Relaxed surfaces of Fe3Al4 (C2/m)

Miller indices refer to the conventional cell with roughly a = 9.9 Å, b = 7.5 Å, c = 7.7 Å, beta = 106.3°. A slab's termination, or an adsorbate's site, needn't be the most stable one. Unless it was free, the lattice is the bulk crystal's, which may come from another functional.

A (40-3) slab (72 Al and 54 Fe atoms), relaxed in r2SCAN:
126
Lattice="7.5502 0 0 3.7751 18.3285 0 0 0 25.1515" pbc="T T F"
Al 7.55 17.261 7.102
Al 7.55 13.465 7.202
Al 2.319 3.329 7.328
Al 5.231 3.329 7.328
Fe 3.775 14.009 7.307
Al 1.687 6.181 7.435
Al 5.863 6.181 7.435
Al 6.069 9.007 7.425
Al 9.031 9.007 7.425
Fe 1.611 0.112 7.55
Fe 5.939 0.112 7.55
Al 5.25 11.999 7.47
Al 9.851 11.999 7.47
Fe 5.997 15.366 7.465
Fe 9.104 15.366 7.465
Fe 3.775 1.379 7.647
Fe 7.55 4.455 7.603
Fe 3.775 7.589 7.561
Fe 7.55 10.978 7.666
Al 3.775 16.479 7.693
Al 7.55 2.02 7.8
Al 3.775 9.686 8.949
Al 3.775 5.758 9.295
Fe 7.55 6.284 9.311
Al 5.141 14.094 9.409
Al 9.96 14.094 9.409
Fe 7.55 15.026 9.361
Fe 7.55 0.055 9.466
Fe 2.287 7.765 9.465
Fe 5.263 7.765 9.465
Fe 6.02 10.641 9.486
Fe 9.081 10.641 9.486
Fe 3.775 12.015 9.506
Al 5.99 16.963 9.507
Al 9.111 16.963 9.507
Al 2.243 1.405 9.589
Al 5.307 1.405 9.589
Fe 3.775 3.326 9.678
Al 1.399 4.224 9.669
Al 6.151 4.224 9.669
Al 7.55 12.617 9.825
Al 7.55 8.696 9.865
Al 7.55 1.968 11.22
Al 3.775 16.454 11.276
Al 1.367 6.457 11.432
Al 6.184 6.457 11.432
Fe 3.775 7.319 11.464
Al 2.264 9.305 11.513
Al 5.286 9.305 11.513
Fe 7.55 10.673 11.513
Al 5.28 12.064 11.501
Al 9.82 12.064 11.501
Fe 7.55 17.009 11.459
Fe 1.533 0.051 11.57
Fe 6.017 0.051 11.57
Fe 2.253 2.942 11.631
Fe 5.298 2.942 11.631
Al 6.18 14.944 11.634
Al 8.921 14.944 11.634
Fe 7.55 4.372 11.694
Fe 3.775 14.042 11.656
Al 3.775 4.911 11.889
Al 3.775 1.038 12.014
Al 7.55 12.643 13.137
Al 7.55 8.77 13.262
Fe 3.775 9.308 13.457
Fe 6.028 10.739 13.52
Fe 9.073 10.739 13.52
Al 6.18 17.065 13.517
Al 8.921 17.065 13.517
Fe 3.775 17.967 13.495
Fe 3.775 3.008 13.638
Al 1.511 4.375 13.638
Al 6.04 4.375 13.638
Fe 5.309 13.63 13.581
Fe 9.792 13.63 13.581
Al 1.505 1.617 13.65
Al 6.045 1.617 13.65
Fe 7.55 6.362 13.687
Al 2.408 7.223 13.719
Al 5.142 7.223 13.719
Fe 7.55 15.001 13.692
Al 3.775 11.712 13.931
Al 3.775 15.555 13.875
Al 3.775 1.064 15.326
Al 3.775 4.985 15.286
Al 2.376 9.457 15.482
Al 5.174 9.457 15.482
Fe 7.55 10.354 15.473
Fe 7.55 1.666 15.645
Al 6.018 12.276 15.562
Al 9.082 12.276 15.562
Al 5.99 15.046 15.644
Al 9.111 15.046 15.644
Fe 2.244 3.04 15.665
Fe 5.306 3.04 15.665
Fe 1.488 5.915 15.686
Fe 6.062 5.915 15.686
Fe 3.775 13.625 15.685
Al 5.141 17.915 15.742
Al 9.96 17.915 15.742
Fe 3.775 7.397 15.84
Fe 7.55 16.983 15.79
Al 7.55 7.923 15.856
Al 7.55 3.995 16.202
Al 3.775 11.66 17.351
Fe 3.775 2.703 17.486
Fe 3.775 9.226 17.548
Fe 7.55 12.301 17.504
Al 3.775 15.53 17.458
Fe 7.55 6.091 17.59
Fe 5.386 13.569 17.601
Fe 9.714 13.569 17.601
Al 1.475 1.682 17.681
Al 6.076 1.682 17.681
Al 2.294 4.674 17.727
Al 5.256 4.674 17.727
Al 2.088 7.5 17.716
Al 5.462 7.5 17.716
Fe 5.997 16.644 17.686
Fe 9.104 16.644 17.686
Al 6.094 10.352 17.823
Al 9.006 10.352 17.823
Fe 3.775 18 17.844
Al 3.775 0.215 17.95
Al 7.55 14.748 18.049

A (20-1) slab (72 Al and 54 Fe atoms), relaxed in r2SCAN with the first 42 atoms held:
126
Lattice="7.5502 0 0 0 15.8536 0 0 0 27.681" pbc="T T F"
Fe 0 5.065 11.796
Fe 3.775 12.991 11.796
Al 2.409 5.947 11.999
Al 5.142 5.947 11.999
Al 0 7.498 12.038
Al 1.366 13.874 11.999
Al 6.184 13.874 11.999
Al 3.775 15.424 12.038
Fe 0 0.074 12.357
Fe 3.775 8.001 12.357
Fe 2.242 1.388 12.794
Fe 5.309 1.388 12.794
Fe 1.533 9.315 12.794
Fe 6.017 9.315 12.794
Al 3.775 3.323 12.911
Al 0 11.249 12.911
Al 0 2.243 13.442
Al 3.775 10.169 13.442
Fe 1.533 4.177 13.559
Fe 6.017 4.177 13.559
Fe 2.242 12.104 13.559
Fe 5.309 12.104 13.559
Fe 3.775 5.491 13.996
Fe 0 13.418 13.996
Al 0 5.994 14.315
Al 3.775 13.921 14.315
Al 2.409 7.545 14.354
Al 5.142 7.545 14.354
Al 1.366 15.472 14.354
Al 6.184 15.472 14.354
Fe 3.775 0.501 14.557
Fe 0 8.427 14.557
Al 2.258 2.38 15.194
Al 5.293 2.38 15.194
Al 1.517 10.306 15.194
Al 6.033 10.306 15.194
Fe 0 3.71 15.54
Fe 3.775 11.637 15.54
Al 2.258 5.041 15.885
Al 5.293 5.041 15.885
Al 1.517 12.968 15.885
Al 6.033 12.968 15.885
Fe 3.775 3.087 7.246
Fe 0 11.014 7.246
Al 1.461 4.196 7.268
Al 6.09 4.196 7.268
Al 2.315 12.123 7.268
Al 5.236 12.123 7.268
Al 3.775 5.642 7.369
Al 0 13.568 7.369
Fe 0 6.161 7.594
Fe 3.775 14.088 7.594
Fe 2.23 7.441 8.081
Fe 5.32 7.441 8.081
Fe 1.545 15.367 8.081
Fe 6.005 15.367 8.081
Al 0 1.425 8.192
Al 3.775 9.352 8.192
Al 3.775 0.556 8.442
Al 0 8.483 8.442
Fe 2.189 2.392 8.858
Fe 5.361 2.392 8.858
Fe 1.586 10.319 8.858
Fe 5.964 10.319 8.858
Fe 0 3.645 9.219
Fe 3.775 11.572 9.219
Al 1.371 5.685 9.631
Al 6.179 5.685 9.631
Al 2.404 13.612 9.631
Al 5.146 13.612 9.631
Al 3.775 4.157 9.722
Al 0 12.083 9.722
Fe 3.775 6.604 9.822
Fe 0 14.531 9.822
Al 1.569 0.51 10.461
Al 5.982 0.51 10.461
Al 2.207 8.437 10.461
Al 5.344 8.437 10.461
Fe 3.775 1.867 10.816
Fe 0 9.793 10.816
Al 1.507 3.184 11.168
Al 6.043 3.184 11.168
Al 2.268 11.111 11.168
Al 5.282 11.111 11.168
Fe 3.775 6.929 16.492
Fe 0 14.856 16.492
Al 0 1.414 16.711
Al 3.775 9.34 16.711
Al 1.369 7.76 16.757
Al 6.181 7.76 16.757
Al 2.406 15.687 16.757
Al 5.144 15.687 16.757
Fe 3.775 1.878 17.109
Fe 0 9.805 17.109
Fe 1.519 3.267 17.488
Fe 6.031 3.267 17.488
Fe 2.256 11.194 17.488
Fe 5.294 11.194 17.488
Al 0 5.213 17.735
Al 3.775 13.14 17.735
Fe 2.333 5.921 18.225
Fe 5.218 5.921 18.225
Fe 1.442 13.848 18.225
Fe 6.108 13.848 18.225
Al 3.775 3.922 18.34
Al 0 11.849 18.34
Fe 0 7.446 18.824
Fe 3.775 15.373 18.824
Al 3.775 7.869 19.037
Al 0 15.796 19.037
Al 2.323 1.491 19.126
Al 5.228 1.491 19.126
Al 1.453 9.418 19.126
Al 6.098 9.418 19.126
Fe 0 2.44 19.187
Fe 3.775 10.366 19.187
Al 1.551 4.182 19.97
Al 5.999 4.182 19.97
Al 2.224 12.109 19.97
Al 5.326 12.109 19.97
Fe 3.775 5.635 20.171
Fe 0 13.562 20.171
Al 1.608 6.865 20.485
Al 5.942 6.865 20.485
Al 2.167 14.792 20.485
Al 5.383 14.792 20.485

A (100) slab (72 Al and 54 Fe atoms), relaxed in r2SCAN:
126
Lattice="7.5502 0 0 0 15.3883 0 0 0 28.5025" pbc="T T F"
Al 3.775 1.012 7.347
Al 3.775 8.707 7.347
Fe 0 3.229 7.396
Fe 0 10.924 7.396
Al 2.315 3.919 8.013
Al 5.235 3.919 8.013
Al 2.315 11.613 8.013
Al 5.235 11.613 8.013
Fe 1.483 1.558 8.175
Fe 6.067 1.558 8.175
Fe 1.483 9.252 8.175
Fe 6.067 9.252 8.175
Al 2.146 6.762 8.251
Al 5.404 6.762 8.251
Al 2.146 14.456 8.251
Al 5.404 14.456 8.251
Al 0 5.089 9.032
Al 0 12.783 9.032
Fe 3.775 2.422 9.281
Fe 3.775 10.116 9.281
Fe 3.775 5.33 9.407
Fe 0 7.651 9.387
Fe 3.775 13.024 9.407
Fe 0 15.345 9.387
Al 0 2.468 9.954
Al 0 10.162 9.954
Al 2.304 0.815 10.453
Al 5.246 0.815 10.453
Al 2.304 8.509 10.453
Al 5.246 8.509 10.453
Fe 1.52 6.122 10.698
Fe 6.03 6.122 10.698
Fe 1.52 13.816 10.698
Fe 6.03 13.816 10.698
Al 2.411 3.775 10.819
Al 5.139 3.775 10.819
Al 2.411 11.47 10.819
Al 5.139 11.47 10.819
Fe 0 4.32 11.533
Fe 0 12.014 11.533
Al 3.775 6.313 11.683
Al 3.775 14.007 11.683
Al 0 7.605 11.949
Al 0 15.299 11.949
Fe 3.775 1.938 12.134
Fe 3.775 9.633 12.134
Al 1.37 2.475 12.827
Al 6.181 2.475 12.827
Al 1.37 10.169 12.827
Al 6.181 10.169 12.827
Fe 2.262 0.126 12.952
Fe 5.288 0.126 12.952
Fe 2.262 7.82 12.952
Fe 5.288 7.82 12.952
Al 1.532 5.411 13.169
Al 6.018 5.411 13.169
Al 1.532 13.105 13.169
Al 6.018 13.105 13.169
Al 3.775 3.706 13.819
Al 3.775 11.4 13.819
Fe 0 0.92 14.156
Fe 0 8.614 14.156
Fe 0 3.897 14.346
Fe 3.775 6.255 14.251
Fe 0 11.591 14.346
Fe 3.775 13.949 14.251
Al 3.775 1.11 14.684
Al 3.775 8.805 14.684
Al 1.532 7.1 15.333
Al 6.018 7.1 15.333
Al 1.532 14.794 15.333
Al 6.018 14.794 15.333
Fe 2.262 4.69 15.551
Fe 5.288 4.69 15.551
Fe 2.262 12.384 15.551
Fe 5.288 12.384 15.551
Al 1.37 2.342 15.675
Al 6.181 2.342 15.675
Al 1.37 10.036 15.675
Al 6.181 10.036 15.675
Fe 3.775 2.878 16.369
Fe 3.775 10.572 16.369
Al 0 4.906 16.554
Al 0 12.6 16.554
Al 3.775 6.197 16.819
Al 3.775 13.892 16.819
Fe 0 0.497 16.969
Fe 0 8.191 16.969
Al 2.411 1.041 17.683
Al 5.139 1.041 17.683
Al 2.411 8.735 17.683
Al 5.139 8.735 17.683
Fe 1.52 6.388 17.804
Fe 6.03 6.388 17.804
Fe 1.52 14.083 17.804
Fe 6.03 14.083 17.804
Al 2.304 4.001 18.049
Al 5.246 4.001 18.049
Al 2.304 11.696 18.049
Al 5.246 11.696 18.049
Al 0 2.348 18.549
Al 0 10.042 18.549
Fe 0 4.859 19.116
Fe 3.775 7.181 19.096
Fe 0 12.553 19.116
Fe 3.775 14.875 19.096
Fe 3.775 2.394 19.221
Fe 3.775 10.089 19.221
Al 0 7.422 19.47
Al 0 15.116 19.47
Fe 1.483 3.258 20.328
Fe 6.067 3.258 20.328
Al 2.146 5.749 20.251
Al 5.404 5.749 20.251
Fe 1.483 10.952 20.328
Fe 6.067 10.952 20.328
Al 2.146 13.443 20.251
Al 5.404 13.443 20.251
Al 2.315 0.897 20.49
Al 5.235 0.897 20.49
Al 2.315 8.591 20.49
Al 5.235 8.591 20.49
Fe 0 1.587 21.106
Fe 0 9.281 21.106
Al 3.775 3.804 21.156
Al 3.775 11.498 21.156

A (001) slab (24 Al and 18 Fe atoms), relaxed in r2SCAN:
42
Lattice="6.3267 0 0 -1.8216 6.0588 0 0 0 28.2701" pbc="T T F"
Al 3.71 0.345 7.198
Al 5.243 2.407 7.198
Fe 0.465 4.358 7.8
Al -1.698 5.967 7.893
Fe 2.873 2.568 8.182
Fe 2.225 0.24 9.255
Al 0.69 2.29 9.332
Fe 4.916 3.859 9.255
Al 2.511 4.739 9.332
Al 4.338 1.479 9.823
Fe -1.812 6.051 10.491
Al 0.175 4.575 11.039
Al 2 1.327 11.545
Al 3.81 3.762 11.545
Fe -0.425 2.224 11.608
Fe 2.253 5.826 11.608
Fe 1.625 3.496 12.666
Al 6.091 0.175 13.025
Fe 3.929 1.783 13.067
Al -0.552 3.415 13.818
Al 1.076 5.604 13.818
Al 1.679 1.756 14.452
Al 3.307 3.945 14.452
Al 4.812 1.126 15.245
Fe -1.174 5.577 15.203
Fe 1.13 3.864 15.604
Fe 0.502 1.534 16.663
Al -1.054 3.598 16.725
Fe 3.18 5.136 16.663
Al 0.756 6.033 16.725
Al 2.581 2.785 17.231
Fe 4.567 1.309 17.779
Al -1.583 5.881 18.448
Al 0.245 2.621 18.938
Al 2.065 5.07 18.938
Fe 2.352 1.062 19.015
Fe 4.166 3.501 19.015
Fe -0.118 4.792 20.088
Al 4.454 1.393 20.377
Fe 2.29 3.001 20.47
Al 0.867 0.956 21.072
Al 3.839 4.953 21.072

A (11-2) slab (72 Al and 54 Fe atoms), relaxed in r2SCAN:
126
Lattice="6.3267 0 0 2.5402 26.1871 0 0 0 24.461" pbc="T T F"
Al 1.944 0.313 7.193
Al 6.377 13.406 7.193
Al 3.175 9.26 7.649
Al 4.051 11.813 7.598
Al 7.609 22.354 7.649
Al 8.485 24.907 7.598
Fe 5.975 1.136 7.715
Fe 4.081 14.229 7.715
Al 7.351 10.865 7.884
Al 5.458 23.959 7.884
Fe 6.737 5.907 8.024
Fe 4.844 19.001 8.024
Al 3.821 2.516 8.426
Fe 1.034 8.391 8.437
Al 1.928 15.609 8.426
Fe 5.467 21.485 8.437
Al 6.415 3.456 8.547
Al 4.522 16.55 8.547
Fe 3.925 0.016 8.575
Fe 2.032 13.109 8.575
Fe 4.529 5.021 8.916
Fe 2.636 18.115 8.916
Al 2.549 6.579 9.002
Al 5.121 7.545 9.049
Fe 5.103 10.027 9.027
Al 6.982 19.673 9.002
Al 3.228 20.638 9.049
Fe 3.209 23.12 9.027
Fe 1.605 1.675 9.193
Fe 6.038 14.769 9.193
Fe 2.268 4.173 9.588
Fe 6.701 17.266 9.588
Al 6.104 12.301 9.7
Al 4.211 25.395 9.7
Al 2.905 11.308 9.988
Al 7.338 24.401 9.988
Al 5.749 0.917 10.146
Fe 3.133 8.799 10.073
Al 3.855 14.01 10.146
Fe 7.567 21.893 10.073
Al 6.523 5.549 10.48
Al 4.63 18.643 10.48
Al 7.018 9.553 10.568
Al 5.125 22.647 10.568
Al 3.283 1.04 10.95
Fe 4.051 6.209 10.984
Al 1.39 14.133 10.95
Fe 2.158 19.303 10.984
Al 4.258 3.715 11.053
Al 2.364 16.809 11.053
Al 1.072 2.756 11.331
Al 5.506 15.849 11.331
Fe 4.932 10.835 11.397
Fe 3.039 23.928 11.397
Fe 1.118 0.298 11.826
Al 1.978 7.483 11.838
Fe 5.551 13.391 11.826
Al 6.411 20.577 11.838
Al 4.703 8.424 11.905
Al 2.809 21.518 11.905
Fe 2.103 4.995 11.999
Fe 6.536 18.088 11.999
Fe 2.684 10.01 12.23
Fe 7.117 23.104 12.23
Fe 5.158 1.932 12.462
Fe 3.264 15.026 12.462
Fe 6.142 6.629 12.635
Al 6.991 11.596 12.556
Al 3.39 12.537 12.623
Fe 4.249 19.723 12.635
Al 5.098 24.69 12.556
Al 7.823 25.631 12.623
Al 6.188 4.171 13.13
Fe 6.762 9.186 13.064
Al 4.295 17.265 13.13
Fe 4.869 22.279 13.064
Al 3.003 3.212 13.408
Al 7.436 16.305 13.408
Fe 3.21 0.718 13.477
Al 3.977 5.887 13.511
Fe 7.643 13.811 13.477
Al 2.084 18.981 13.511
Al 4.676 10.467 13.893
Al 2.783 23.561 13.893
Al 0.737 1.378 13.981
Al 5.171 14.471 13.981
Al 1.512 6.01 14.315
Al 5.945 19.104 14.315
Fe 2.234 11.221 14.388
Fe 6.667 24.315 14.388
Al 2.462 8.713 14.473
Al 6.896 21.806 14.473
Al 5.59 7.72 14.761
Al 3.697 20.813 14.761
Fe 4.993 2.754 14.873
Fe 3.1 15.848 14.873
Fe 5.656 5.252 15.268
Fe 3.762 18.345 15.268
Fe 6.591 9.994 15.434
Al 6.573 12.476 15.412
Fe 4.698 23.087 15.434
Al 4.68 25.569 15.412
Al 4.712 0.348 15.459
Fe 2.731 1.906 15.545
Al 2.818 13.441 15.459
Fe 7.165 14.999 15.545
Al 0.845 3.47 15.914
Fe 3.335 6.911 15.886
Al 5.279 16.564 15.914
Fe 7.769 20.005 15.886
Al 3.439 4.411 16.035
Fe 4.334 11.629 16.024
Al 7.872 17.505 16.035
Fe 2.44 24.723 16.024
Fe 0.523 1.02 16.437
Fe 4.957 14.113 16.437
Al 4.343 9.155 16.577
Al 2.449 22.249 16.577
Fe 1.286 5.791 16.746
Fe 5.719 18.885 16.746
Al 2.192 10.76 16.812
Al 6.625 23.854 16.812
Al 1.316 8.207 16.863
Al 5.749 21.301 16.863
Al 5.317 6.614 17.268
Al 3.424 19.708 17.268

A (201) slab (72 Al and 54 Fe atoms), relaxed in r2SCAN:
126
Lattice="7.5502 0 0 0 20.6995 0 0 0 24.5535" pbc="T T F"
Al 3.775 7.878 7.122
Al 2.135 9.931 7.076
Al 5.415 9.931 7.076
Al 0 18.228 7.122
Al 1.64 20.281 7.076
Al 5.91 20.281 7.076
Al 3.775 0.972 7.51
Al 0 11.321 7.51
Fe 0 8.594 7.735
Fe 3.775 18.944 7.735
Al 1.322 6.242 8.086
Al 6.228 6.242 8.086
Al 2.453 16.592 8.086
Al 5.097 16.592 8.086
Fe 1.406 1.9 8.302
Fe 6.144 1.9 8.302
Fe 2.369 12.249 8.302
Fe 5.181 12.249 8.302
Fe 0 3.938 8.38
Fe 3.775 14.287 8.38
Fe 3.775 10.286 8.834
Fe 0 20.635 8.834
Fe 3.775 6.272 9.047
Fe 0 16.622 9.047
Al 2.401 4.068 9.063
Al 5.15 4.068 9.063
Fe 2.277 8.308 9.113
Fe 5.273 8.308 9.113
Al 1.375 14.418 9.063
Al 6.176 14.418 9.063
Fe 1.498 18.658 9.113
Fe 6.052 18.658 9.113
Fe 3.775 2.124 9.619
Fe 0 12.474 9.619
Al 2.322 0.15 9.932
Al 5.228 0.15 9.932
Al 1.453 10.5 9.932
Al 6.097 10.5 9.932
Al 0 8.012 10.093
Al 3.775 18.362 10.093
Al 0 1.905 10.345
Al 3.775 12.255 10.345
Al 0 4.683 10.681
Al 3.775 15.032 10.681
Al 2.186 6.526 10.929
Al 5.365 6.526 10.929
Al 1.589 16.875 10.929
Al 5.961 16.875 10.929
Al 3.775 9.041 10.995
Al 0 19.391 10.995
Fe 3.775 4.662 11.086
Fe 0 15.012 11.086
Al 2.394 2.649 11.629
Al 5.156 2.649 11.629
Al 1.381 12.999 11.629
Al 6.169 12.999 11.629
Fe 1.502 8.788 11.887
Fe 6.048 8.788 11.887
Fe 2.273 19.138 11.887
Fe 5.277 19.138 11.887
Fe 3.775 0.409 11.979
Fe 0 10.758 11.979
Fe 0 6.79 12.277
Fe 3.775 17.139 12.277
Fe 0 2.821 12.575
Fe 3.775 13.171 12.575
Fe 1.502 4.791 12.666
Fe 6.048 4.791 12.666
Fe 2.273 15.141 12.666
Fe 5.277 15.141 12.666
Al 1.381 0.58 12.925
Al 6.169 0.58 12.925
Al 2.394 10.93 12.925
Al 5.156 10.93 12.925
Fe 3.775 8.917 13.467
Fe 0 19.267 13.467
Al 3.775 4.538 13.558
Al 2.186 7.054 13.624
Al 5.365 7.054 13.624
Al 0 14.888 13.558
Al 1.589 17.403 13.624
Al 5.961 17.403 13.624
Al 0 8.897 13.873
Al 3.775 19.246 13.873
Al 3.775 1.324 14.209
Al 0 11.674 14.209
Al 0 5.567 14.461
Al 3.775 15.917 14.461
Al 1.453 3.08 14.622
Al 6.097 3.08 14.622
Al 2.322 13.429 14.622
Al 5.228 13.429 14.622
Fe 0 1.105 14.935
Fe 3.775 11.455 14.935
Fe 2.277 5.271 15.44
Fe 5.273 5.271 15.44
Fe 1.498 15.62 15.44
Fe 6.052 15.62 15.44
Fe 3.775 7.307 15.507
Al 2.401 9.511 15.49
Al 5.15 9.511 15.49
Fe 0 17.657 15.507
Al 1.375 19.861 15.49
Al 6.176 19.861 15.49
Fe 3.775 3.293 15.72
Fe 0 13.643 15.72
Fe 0 9.642 16.174
Fe 3.775 19.991 16.174
Fe 2.369 1.33 16.252
Fe 5.181 1.33 16.252
Fe 1.406 11.68 16.252
Fe 6.144 11.68 16.252
Al 1.322 7.337 16.467
Al 6.228 7.337 16.467
Al 2.453 17.687 16.467
Al 5.097 17.687 16.467
Fe 0 4.985 16.819
Fe 3.775 15.335 16.819
Al 0 2.258 17.043
Al 3.775 12.608 17.043
Al 3.775 5.701 17.431
Al 0 16.051 17.431
Al 2.135 3.648 17.478
Al 5.415 3.648 17.478
Al 1.64 13.998 17.478
Al 5.91 13.998 17.478

A (010) slab (72 Al and 54 Fe atoms), relaxed in r2SCAN with the first 54 atoms held:
126
Lattice="10.154 0 0 4.3612 14.7574 0 0 0 25.3143" pbc="T T F"
Al 2.478 3.376 10.694
Al 9.856 4.003 10.694
Al 4.659 10.754 10.694
Al 12.037 11.382 10.694
Al 9.346 1.112 10.845
Al 2.988 6.266 10.845
Al 11.527 8.491 10.845
Al 5.169 13.645 10.845
Fe 6.75 1.159 10.861
Fe 5.585 6.22 10.861
Fe 8.931 8.537 10.861
Fe 7.765 13.599 10.861
Al 4.269 1.112 11.585
Fe 1.673 1.159 11.569
Fe 10.662 6.22 11.569
Al 8.065 6.266 11.585
Fe 3.854 8.537 11.569
Al 6.45 8.491 11.585
Al 10.246 13.645 11.585
Fe 12.842 13.599 11.569
Al 7.555 3.376 11.736
Al 4.779 4.003 11.736
Al 9.736 10.754 11.736
Al 6.96 11.382 11.736
Fe 0 0 13.103
Al 7.666 0.6 13.103
Fe 5.863 2.222 13.103
Fe 2.99 2.629 13.103
Al 10.459 2.574 13.103
Fe 9.345 4.75 13.103
Al 1.875 4.805 13.103
Fe 6.472 5.157 13.103
Al 4.669 6.779 13.103
Fe 2.181 7.379 13.103
Al 9.846 7.978 13.103
Fe 8.043 9.6 13.103
Fe 5.171 10.007 13.103
Al 12.64 9.952 13.103
Fe 11.525 12.129 13.103
Al 4.056 12.184 13.103
Fe 8.652 12.536 13.103
Al 6.85 14.158 13.103
Al 7.555 3.376 14.469
Al 4.779 4.003 14.469
Al 9.736 10.754 14.469
Al 6.96 11.382 14.469
Al 4.269 1.112 14.62
Fe 1.673 1.159 14.636
Fe 10.662 6.22 14.636
Al 8.065 6.266 14.62
Fe 3.854 8.537 14.636
Al 6.45 8.491 14.62
Al 10.246 13.645 14.62
Fe 12.842 13.599 14.636
Al 4.243 1.208 7.144
Al 8.092 6.171 7.144
Al 6.424 8.586 7.144
Al 10.272 13.55 7.144
Fe 1.681 1.232 7.201
Fe 10.654 6.147 7.201
Fe 3.862 8.611 7.201
Fe 12.834 13.525 7.201
Fe 6.756 1.057 7.836
Al 9.306 1.069 7.775
Al 3.029 6.31 7.775
Fe 5.579 6.321 7.836
Fe 8.937 8.436 7.836
Al 11.486 8.448 7.775
Al 5.209 13.688 7.775
Fe 7.759 13.7 7.836
Al 2.729 3.388 7.971
Al 9.606 3.991 7.971
Al 4.909 10.767 7.971
Al 11.786 11.369 7.971
Fe 0.79 2.255 9.223
Al 5.368 2.611 9.215
Al 6.966 4.767 9.215
Fe 11.544 5.123 9.223
Fe 2.971 9.634 9.223
Al 7.549 9.99 9.215
Al 9.147 12.146 9.215
Fe 13.725 12.502 9.223
Fe 8.028 2.559 9.34
Fe 4.307 4.82 9.34
Fe 10.209 9.938 9.34
Fe 6.487 12.198 9.34
Fe 5.077 0 9.371
Al 2.614 0.651 9.381
Al 9.721 6.727 9.381
Fe 7.258 7.379 9.371
Al 4.795 8.03 9.381
Al 11.901 14.106 9.381
Fe 6.749 1.129 15.398
Al 9.318 1.06 15.369
Al 2.467 3.379 15.432
Al 9.868 4 15.432
Al 3.016 6.319 15.369
Fe 5.585 6.25 15.398
Al 11.499 8.438 15.369
Fe 8.93 8.507 15.398
Al 4.648 10.757 15.432
Al 12.048 11.379 15.432
Fe 7.766 13.629 15.398
Al 5.197 13.698 15.369
Fe 5.077 0 16.722
Fe 7.258 7.379 16.722
Fe 0.749 2.244 16.829
Fe 8.084 2.599 16.833
Fe 4.251 4.779 16.833
Fe 11.586 5.134 16.829
Fe 2.929 9.623 16.829
Fe 10.264 9.978 16.833
Fe 6.432 12.158 16.833
Fe 13.766 12.513 16.829
Al 2.681 0.72 16.98
Al 5.325 2.56 16.974
Al 7.01 4.819 16.974
Al 9.654 6.659 16.98
Al 4.861 8.099 16.98
Al 7.506 9.939 16.974
Al 9.19 12.197 16.974
Al 11.834 14.038 16.98
Al 2.691 3.271 18.055
Al 9.644 4.107 18.055
Al 4.871 10.65 18.055
Al 11.825 11.486 18.055
